Relaxed structures: P63/mcm Zr5Al3C(10-11) on Fm-3m Au(110)

1 cell of Zr5Al3C(10-11) on 6 of Au(110), with [1-210] along [001]; the film is strained by −0.9% and −4.4% in the plane and +1.8% along its normal. The learned potential PET-MAD placed the film on the substrate, for up to three pairs of terminations. DFT then relaxed up to 6 Å on each side of the interface, with the rest of the substrate held and the rest of the film rigid, and the same atoms of each slab alone.

The interface (18 Al, 48 Au, 6 C and 30 Zr atoms), relaxed in r2SCAN+rVV10:
102
Lattice="0 8.2232 0 -8.722 -4.1116 0 0 0 38.4" pbc="T T F"
Au -7.262 -2.059 7.131
Au -7.262 2.052 7.131
Au -4.355 2.052 7.131
Au -1.448 2.052 7.131
Au -4.355 6.164 7.131
Au -1.448 6.164 7.131
Au -8.717 -0.004 8.39
Au -5.81 -0.004 8.39
Au -2.903 -0.004 8.39
Au -8.717 4.108 8.39
Au -5.81 4.108 8.39
Au -2.903 4.108 8.39
Au -7.264 -2.057 9.974
Au -7.264 2.054 9.974
Au -4.357 2.054 9.974
Au -1.45 2.054 9.974
Au -4.357 6.166 9.974
Au -1.45 6.166 9.974
Au -8.72 -4.111 11.388
Au -8.72 0.001 11.388
Au -5.813 0.001 11.388
Au -2.906 0.001 11.388
Au -5.813 4.112 11.388
Au -2.906 4.112 11.388
Au -1.394 2.104 12.81
Au -1.436 6.151 12.769
Au -7.223 -2.05 12.913
Au -4.367 -2.018 12.921
Au -4.365 2.031 12.873
Au -7.343 1.979 12.952
Au -2.797 0.053 14.204
Au -5.878 4.03 14.176
Au -3.051 4.168 14.257
Au -8.657 -3.978 14.428
Au -5.751 -0.008 14.367
Au -8.513 -0.15 14.458
Au -1.275 6.018 15.461
Au -1.689 2.184 15.633
Au -4.436 1.984 15.917
Au -4.015 -1.457 16.097
Au -7.361 2.399 16.257
Au -7.831 -2.091 16.516
Au -5.603 4.577 16.812
Au -2.701 4.467 17.147
Au -6.11 0.083 17.249
Au -1.11 -0.431 17.457
Au -0.138 4.959 18.348
Zr -1.321 2.165 18.398
Al -4.444 2.977 18.383
Au -3.613 0.529 18.501
Zr -4.606 -2.035 18.924
Zr -7.424 3.941 18.929
Al -7.385 -1.26 19.025
Al -2.55 4.489 19.686
Zr -6.136 1.144 20.066
C -8.091 2.17 20.058
Zr -1.539 7.156 20.238
Al -5.18 3.798 20.777
Zr -2.872 2.021 20.909
Al -0.222 1.345 21.046
Zr -0.288 4.364 21.247
Zr -6.335 -2.005 21.52
Al -4.147 -0.388 21.587
Zr -7.764 3.081 22.224
C -1.103 6.239 22.29
Zr -3.209 5.306 22.464
Al -6.827 0.421 22.924
Zr -4.654 2.11 23.071
Zr -1.959 -0.133 23.424
Al -2.041 2.965 23.497
Zr -8.142 -1.919 23.79
Al -5.862 4.601 23.939
Zr -0.67 5.308 24.402
C -2.762 6.229 24.556
Zr -4.85 -1.069 24.712
Al -8.413 3.79 25.144
Zr -6.254 2.007 25.288
Al -3.618 1.312 25.71
Zr -3.576 4.371 25.68
Zr -0.965 2.02 26.058
Al -7.511 -0.34 26.244
Zr -2.333 -1.069 26.672
C -4.418 -1.998 26.802
Zr -6.502 -2.934 26.922
Zr -7.914 2.197 27.522
Al -1.369 4.565 27.497
Zr -5.246 -0.146 27.926
Al -5.254 2.873 27.913
Al -0.453 0.418 28.45
Zr -2.617 2.15 28.362
Zr -3.965 5.271 28.851
C -6.081 -2.04 29.007
Zr -8.172 -1.078 29.173
Al -3.108 -0.282 29.821
Zr -0.916 6.241 29.915
Zr -6.882 4.286 30.026
Al -6.889 1.282 30.069
Zr -4.348 2.226 30.586
Al -2.02 3.781 30.626
Zr -5.783 -1.257 31.018
C -7.714 -2.251 31.217
Zr -0.98 1.232 31.262

The strained slab of P63/mcm Zr5Al3C(10-11) alone (18 Al, 6 C and 30 Zr atoms), relaxed in r2SCAN+rVV10:
54
Lattice="0 8.2232 0 -8.722 -4.1116 0 0 0 25.92" pbc="T T F"
Al -4.668 3.28 6.575
Zr -1.367 1.985 6.841
Al -7.529 -1.078 7.04
Zr -4.78 -1.906 7.335
Zr -7.47 4.088 7.309
Al -2.639 4.567 7.583
C -8.173 2.212 8.132
Zr -6.201 1.225 8.216
Zr -1.596 7.137 8.429
Zr -3.063 2.028 8.811
Al -5.244 3.886 9.043
Zr -0.346 4.419 9.23
Al -0.452 1.322 9.417
Zr -6.556 -1.949 9.628
Al -4.236 -0.386 9.793
Zr -7.801 3.107 10.38
C -1.148 6.242 10.42
Zr -3.246 5.311 10.629
Al -6.837 0.531 11
Zr -4.547 2.111 11.239
Al -1.911 2.937 11.484
Zr -2.005 -0.123 11.614
Zr -7.984 -1.889 11.98
Al -5.822 4.565 12.021
Zr -0.703 5.321 12.54
C -2.795 6.242 12.695
Zr -4.883 -1.056 12.85
Al -8.446 3.803 13.283
Zr -6.287 2.02 13.427
Al -3.651 1.325 13.848
Zr -3.609 4.384 13.819
Zr -0.998 2.033 14.197
Al -7.545 -0.327 14.382
Zr -2.366 -1.056 14.81
C -4.451 -1.985 14.941
Zr -6.536 -2.921 15.06
Al -1.403 4.578 15.636
Zr -7.947 2.21 15.66
Zr -5.279 -0.133 16.064
Al -5.287 2.886 16.052
Zr -2.651 2.163 16.501
Al -0.486 0.431 16.588
Zr -3.998 5.284 16.99
C -6.114 -2.027 17.145
Zr -8.205 -1.065 17.312
Al -3.142 -0.269 17.959
Zr -0.949 6.254 18.053
Al -6.922 1.295 18.207
Zr -6.915 4.299 18.165
Zr -4.381 2.239 18.725
Al -2.053 3.794 18.765
Zr -5.817 -1.244 19.156
C -7.747 -2.238 19.356
Zr -1.014 1.245 19.4

The interface (18 Al, 48 Au, 6 C and 30 Zr atoms), relaxed in r2SCAN+rVV10:
102
Lattice="0 8.2232 0 -8.722 -4.1116 0 0 0 38.4" pbc="T T F"
Au -7.262 -2.059 7.2
Au -7.262 2.052 7.2
Au -4.355 2.052 7.2
Au -1.448 2.052 7.2
Au -4.355 6.164 7.2
Au -1.448 6.164 7.2
Au -8.717 -0.004 8.459
Au -5.81 -0.004 8.459
Au -2.903 -0.004 8.459
Au -8.717 4.108 8.459
Au -5.81 4.108 8.459
Au -2.903 4.108 8.459
Au -7.264 -2.057 10.042
Au -7.264 2.054 10.042
Au -4.357 2.054 10.042
Au -1.45 2.054 10.042
Au -4.357 6.166 10.042
Au -1.45 6.166 10.042
Au -8.72 -4.111 11.457
Au -8.72 0.001 11.457
Au -5.813 0.001 11.457
Au -2.906 0.001 11.457
Au -5.813 4.112 11.457
Au -2.906 4.112 11.457
Au -7.25 2.068 12.803
Au -1.408 2.064 12.943
Au -4.268 6.168 12.876
Au -7.284 -2.108 12.957
Au -4.402 2.119 13.038
Au -1.405 6.183 12.99
Au -5.754 -0.186 14.303
Au -2.719 4.037 14.336
Au -8.63 -0.031 14.422
Au -2.833 0.217 14.4
Au -8.712 4.086 14.419
Au -5.703 4.371 14.489
Au -6.858 2.079 15.459
Au -3.841 6.209 15.675
Au -7.762 -2.117 16.028
Au -0.973 6.113 16.037
Au -4.535 0.708 16.646
Au -4.042 3.392 16.637
Au -1.6 0.641 16.854
Au -1.126 3.437 17.28
Au -6.784 3.875 17.503
Au -5.666 -1.609 17.71
Zr -7.425 0.613 17.706
Au -2.877 5.302 18.131
Al -5.077 2.196 18.651
Au -0.649 6.845 18.716
Zr -8.327 -2.448 19.051
C -1.623 0.816 19.083
Zr -3.556 -0.219 19.235
Zr -5.072 4.824 19.743
Al -7.313 3.15 20
Zr -2.537 2.604 20.16
Al -6.251 -0.871 20.377
Zr -8.586 0.613 20.484
Al -2.542 5.652 20.584
Zr -1.234 -0.162 21.337
C -3.284 0.773 21.327
Zr -5.367 1.67 21.49
Al -0.394 2.429 21.997
Zr -6.81 -3.194 22.057
Al -4.154 4.101 22.425
Zr -4.188 -1.081 22.465
Al -7.959 2.446 22.818
Zr -1.444 4.795 22.95
Zr -2.905 1.698 23.461
C -4.99 0.779 23.578
Zr -7.068 -0.155 23.744
Al -1.887 7.331 24.163
Zr -8.427 -3.255 24.342
Al -5.777 -2.548 24.695
Zr -5.811 2.617 24.724
Zr -3.138 4.982 25.115
Al -0.977 3.199 25.259
Zr -4.54 -0.162 25.69
C -6.632 0.76 25.845
Zr -8.72 1.685 26
Al -3.549 2.436 26.367
Zr -1.409 0.631 26.549
Zr -7.445 -1.123 26.954
Al -7.497 4.084 27.111
Zr -4.833 4.724 27.412
Al -2.68 6.541 27.522
Zr -6.2 1.664 27.922
C -8.315 0.728 28.07
Zr -1.685 3.923 28.148
Al -5.271 -0.973 28.788
Zr -3.149 0.928 28.778
Al -0.456 1.535 29.18
Zr -0.372 6.676 29.186
Al -4.403 3.23 29.878
Zr -6.595 5.014 29.89
Zr -7.882 -0.117 30.066
Zr -3.212 5.866 30.33
C -1.293 4.807 30.385
Al -6.769 2.381 30.912
Zr -4.649 0.552 31.146
Al -1.802 0.055 31.181
Zr -1.952 2.965 31.198

The strained slab of P63/mcm Zr5Al3C(10-11) alone (18 Al, 6 C and 30 Zr atoms), relaxed in r2SCAN+rVV10:
54
Lattice="0 8.2232 0 -8.722 -4.1116 0 0 0 25.92" pbc="T T F"
Zr -6.751 0.495 6.495
Al -4.854 2.453 6.695
Zr -8.351 -2.397 7.28
C -1.61 1.027 7.329
Zr -3.6 -0.04 7.433
Al -7.279 3.153 7.63
Zr -5.16 5.124 7.558
Zr -2.538 2.675 8.409
Al -2.643 5.644 8.494
Zr -8.571 0.869 8.672
Al -6.386 -0.924 8.864
Zr -1.197 -0.17 9.325
C -3.312 0.785 9.467
Zr -5.43 1.68 9.624
Al -0.212 2.425 10.033
Zr -6.799 4.734 10.082
Al -4.128 4.151 10.43
Zr -4.14 -1.074 10.607
Zr -1.448 4.766 10.956
Al -8.023 2.412 11.117
Zr -2.858 1.724 11.537
C -4.954 0.788 11.693
Zr -7.038 -0.179 11.861
Al -1.846 7.344 12.251
Zr -8.387 -3.241 12.43
Al -5.736 -2.535 12.783
Zr -5.771 2.63 12.812
Zr -3.098 4.995 13.203
Al -0.937 3.213 13.348
Zr -4.5 -0.148 13.778
C -6.591 0.774 13.933
Zr -8.68 1.699 14.088
Al -3.509 2.45 14.455
Zr -1.369 0.644 14.637
Zr -7.405 -1.109 15.042
Al -7.457 4.097 15.199
Zr -4.793 4.738 15.5
Al -2.64 6.555 15.61
Zr -6.16 1.677 16.01
C -8.274 0.742 16.158
Zr -1.645 3.937 16.236
Al -5.23 -0.959 16.876
Zr -3.109 0.942 16.866
Al -0.415 1.549 17.268
Zr -0.332 6.69 17.274
Al -4.363 3.244 17.967
Zr -6.555 5.028 17.978
Zr -7.842 -0.103 18.154
Zr -3.172 5.88 18.418
C -1.252 4.821 18.473
Al -6.729 2.395 19
Zr -4.609 0.566 19.234
Al -1.762 0.069 19.269
Zr -1.911 2.978 19.287

The interface (18 Al, 48 Au, 6 C and 30 Zr atoms), relaxed in r2SCAN+rVV10:
102
Lattice="0 8.2232 0 -8.722 -4.1116 0 0 0 38.4" pbc="T T F"
Au -7.262 -2.059 7.154
Au -7.262 2.052 7.154
Au -4.355 2.052 7.154
Au -1.448 2.052 7.154
Au -4.355 6.164 7.154
Au -1.448 6.164 7.154
Au -8.717 -0.004 8.412
Au -5.81 -0.004 8.412
Au -2.903 -0.004 8.412
Au -8.717 4.108 8.412
Au -5.81 4.108 8.412
Au -2.903 4.108 8.412
Au -7.264 -2.057 9.996
Au -7.264 2.054 9.996
Au -4.357 2.054 9.996
Au -1.45 2.054 9.996
Au -4.357 6.166 9.996
Au -1.45 6.166 9.996
Au -8.72 -4.111 11.411
Au -8.72 0.001 11.411
Au -5.813 0.001 11.411
Au -2.906 0.001 11.411
Au -5.813 4.112 11.411
Au -2.906 4.112 11.411
Au -1.478 2.07 12.696
Au -4.369 2.046 12.837
Au -7.376 -2.058 12.941
Au -4.332 -2.037 12.864
Au -7.259 2.044 12.939
Au -1.39 6.17 12.976
Au -5.871 -0.063 14.294
Au -5.839 4.151 14.285
Au -2.852 -0.045 14.354
Au -2.844 4.184 14.351
Au -8.604 3.889 14.558
Au -8.652 0.326 14.706
Au -1.273 2.047 15.302
Au -4.508 2.036 15.577
Au -4.316 6.152 15.739
Au -7.255 -2.01 15.879
Au -1.376 6.338 16.276
Au -6.797 1.115 16.772
Au -3.348 0.085 17.236
Au -2.754 3.355 17.172
Au -5.647 4.171 17.167
Au -0.588 1.35 17.758
Au -5.772 -1.244 18.214
Au -0.363 4.297 18.168
Zr -7.995 3.128 18.448
C -1.288 6.484 18.536
Zr -3.287 5.656 18.662
Zr -4.676 2.026 18.771
Al -7.014 0.65 19.464
Zr -2.097 0.064 19.808
Al -2.131 3.05 19.758
Al -5.754 4.588 19.816
Zr -8.008 -1.954 19.991
Zr -0.895 5.473 20.785
C -2.961 6.437 20.77
Zr -5.026 -0.902 21.041
Zr -6.355 2.386 21.463
Al -8.649 3.94 21.523
Al -3.744 1.536 21.757
Zr -3.786 4.55 21.901
Al -7.587 -0.122 22.274
Zr -1.103 2.263 22.33
Zr -2.538 -0.864 22.94
C -4.61 -1.835 23.047
Zr -6.701 -2.745 23.189
Al -1.593 4.767 23.618
Zr -8.088 2.305 23.817
Al -5.424 3.096 24.145
Zr -5.458 0.038 24.175
Zr -2.785 2.403 24.566
Al -0.624 0.621 24.71
Zr -4.188 5.483 25.141
C -6.279 -1.819 25.295
Zr -8.368 -0.893 25.451
Al -3.208 -0.146 25.883
Zr -1.049 6.294 26.027
Al -7.12 1.47 26.406
Zr -7.088 4.539 26.421
Zr -4.48 2.221 26.851
Al -2.288 3.948 26.968
Zr -5.862 -0.898 27.412
C -7.963 -1.846 27.551
Zr -1.313 1.341 27.626
Zr -2.761 6.484 28.222
Al -4.929 4.747 28.33
Zr -0.042 4.117 28.681
Al -0.112 7.177 28.686
Zr -6.189 2.315 29.041
Al -3.95 0.609 29.219
Zr -7.537 -2.743 29.624
Zr -2.88 3.263 29.819
C -0.945 2.222 29.863
Al -6.465 -0.125 30.341
Zr -4.326 -1.831 30.705
Al -1.615 5.694 30.669
Zr -1.581 0.375 30.75
Al -5.402 3.929 31.201
Zr -7.794 2.4 31.255

The strained slab of P63/mcm Zr5Al3C(10-11) alone (18 Al, 6 C and 30 Zr atoms), relaxed in r2SCAN+rVV10:
54
Lattice="0 8.2232 0 -8.722 -4.1116 0 0 0 25.92" pbc="T T F"
Zr -8.114 3.152 6.645
C -1.378 6.6 6.677
Zr -3.306 5.626 6.873
Zr -4.762 2.155 7.226
Al -7.142 0.627 7.346
Zr -2.216 0.105 7.843
Al -2.223 3.092 7.798
Zr -8.199 -1.896 7.943
Al -5.965 4.651 8.048
Zr -0.929 5.452 8.725
C -3.03 6.446 8.849
Zr -5.117 -0.863 9.051
Al -8.679 3.957 9.423
Zr -6.459 2.283 9.566
Al -3.817 1.529 9.924
Zr -3.85 4.558 9.979
Al -7.701 -0.168 10.376
Zr -1.141 2.202 10.357
Zr -2.576 -0.866 10.955
C -4.669 -1.811 11.077
Zr -6.752 -2.749 11.231
Al -1.584 4.754 11.62
Zr -8.117 2.355 11.806
Zr -5.49 0.043 12.216
Al -5.456 3.101 12.186
Zr -2.817 2.408 12.607
Al -0.656 0.626 12.751
Zr -4.22 5.488 13.182
C -6.311 -1.814 13.336
Zr -8.4 -0.888 13.492
Al -3.24 -0.141 13.924
Zr -1.081 6.299 14.068
Al -7.152 1.475 14.447
Zr -7.12 4.544 14.462
Zr -4.512 2.226 14.892
Al -2.32 3.953 15.009
Zr -5.894 -0.893 15.453
C -7.995 -1.841 15.592
Zr -1.345 1.346 15.667
Zr -2.793 6.489 16.263
Al -4.961 4.752 16.371
Zr -0.074 4.121 16.722
Al -0.144 7.182 16.727
Zr -6.221 2.32 17.082
Al -3.981 0.614 17.26
Zr -7.569 -2.738 17.665
C -0.977 2.227 17.904
Zr -2.912 3.268 17.86
Al -6.497 -0.12 18.382
Zr -4.358 -1.826 18.746
Al -1.647 5.699 18.71
Zr -1.613 0.38 18.791
Al -5.434 3.934 19.242
Zr -7.825 2.405 19.296
